Relaxed structures from a DFT study of a free-standing (-111) film of 5 cation layers cut from monoclinic (P21/c) HfO2; with 1 × (O replaced by 2 Cl) on each face per 44 Å² cell

They can include metastable forms, forms that only their symmetry keeps from distorting, and reference structures, such as a clean host or a free molecule. Many lattices were held, and may come from another functional. Learned potentials proposed many of the starting structures, and made any amorphous part.

A film (4 Cl, 20 Hf and 38 O atoms), relaxed in r2SCAN+rVV10:
62
Lattice="6.6928 0 0 3.2212 6.5086 0 0 0 30.8" pbc="T T F"
Cl 5.31 6.026 7
Cl 8.344 4.32 7.24
O 5.502 3.41 8.428
Hf 3.676 4.435 8.749
O 0.037 0.07 8.756
O 3.313 2.306 8.763
Hf 5.299 1.472 9.137
Hf 2.023 0.795 9.218
O 7.203 6.417 9.362
Hf 6.982 4.396 9.469
O 7.323 2.271 9.827
O 5.082 5.284 10.061
O 2.32 4.442 10.275
O 5.123 1.875 11.061
O 2.339 1.074 11.387
O 6.842 4.185 11.6
Hf 7.083 1.991 11.922
O 3.394 6.471 12.048
Hf 5.339 5.585 12.188
Hf 8.814 4.91 12.294
O 4.039 4.023 12.484
Hf 3.828 1.994 12.633
O 7.31 6.322 12.911
O 1.873 2.91 13.122
O 5.775 2.112 13.504
O 5.136 6.02 14.168
O 9.044 5.201 14.522
O 3.606 1.782 14.755
Hf 7.081 6.104 15.053
O 6.871 4.08 15.177
Hf 2.114 3.206 15.311
Hf 5.584 2.516 15.489
O 0.828 1.642 15.624
Hf 3.838 6.127 15.748
O 4.092 3.94 16.045
O 5.347 0.521 16.277
O 5.783 6.21 16.632
O 1.923 3.61 17.296
O 5.825 2.812 17.679
O 3.609 5.908 17.889
Hf 3.87 3.727 18.167
O 3.659 1.699 18.316
Hf 5.577 0.813 18.507
Hf 2.359 0.137 18.612
O 7.525 5.76 18.753
Hf 7.308 3.731 18.878
O 0.856 1.538 19.201
O 5.359 4.648 19.413
O 2.575 3.848 19.74
O 5.377 1.281 20.526
O 2.615 0.439 20.739
O 7.067 3.452 20.973
Hf 0.715 1.327 21.332
O 3.716 5.814 21.437
Hf 5.674 4.928 21.582
Hf 2.398 4.25 21.663
O 4.384 3.417 22.039
O 7.661 5.653 22.043
Hf 4.021 1.287 22.052
O 2.196 2.312 22.373
Cl 6.047 1.403 23.561
Cl 5.61 6.206 23.8
